Relaxed structures: R3m MoS2(0001) on P63/mmc WSe2(0001)

1 cell of MoS2(0001) on 1 of WSe2(0001), with [2-1-10] along [11-20]; the film is strained by +3.8% and +3.8% in the plane and −1.7% along its normal. The learned potential PET-MAD placed the film on the substrate, for up to three pairs of terminations. DFT then relaxed up to 6 Å on each side of the interface, with the rest of the substrate held and the rest of the film rigid, and the same atoms of each slab alone.

The interface (4 Mo, 8 S, 8 Se and 4 W atoms), relaxed in r2SCAN+rVV10:
24
Lattice="3.2993 0 0 -1.6497 2.8573 0 0 0 60.48" pbc="T T F"
Se 1.656 0.946 6.582
W 0.004 1.898 8.245
Se 1.653 0.945 9.906
Se 0 1.905 13.221
W 1.65 0.952 14.888
Se 0 1.905 16.554
Se 1.65 0.952 19.763
W 0 1.905 21.429
Se 1.65 0.952 23.096
Se 1.654 2.822 26.294
W 0.005 1.869 27.955
Se 1.654 2.822 29.615
S 1.66 0.886 32.721
Mo 0.011 1.839 34.238
S 1.661 0.886 35.752
S 1.661 2.773 38.735
Mo 1.661 0.869 40.258
S 1.662 2.772 41.779
S 0.012 1.821 44.833
Mo 1.661 2.774 46.355
S 0.012 1.82 47.876
S 1.654 0.873 50.892
Mo 0.006 1.824 52.414
S 1.655 0.872 53.935

The strained slab of R3m MoS2(0001) alone (4 Mo and 8 S atoms), relaxed in r2SCAN+rVV10:
12
Lattice="3.2993 0 0 -1.6497 2.8573 0 0 0 34.56" pbc="T T F"
S 1.662 0.857 6.638
Mo 0.013 1.81 8.156
S 1.662 0.857 9.673
S 1.661 2.762 12.71
Mo 1.661 0.857 14.232
S 1.662 2.761 15.754
S 0.012 1.81 18.808
Mo 1.661 2.762 20.33
S 0.012 1.809 21.851
S 1.654 0.862 24.867
Mo 0.006 1.813 26.388
S 1.655 0.861 27.91
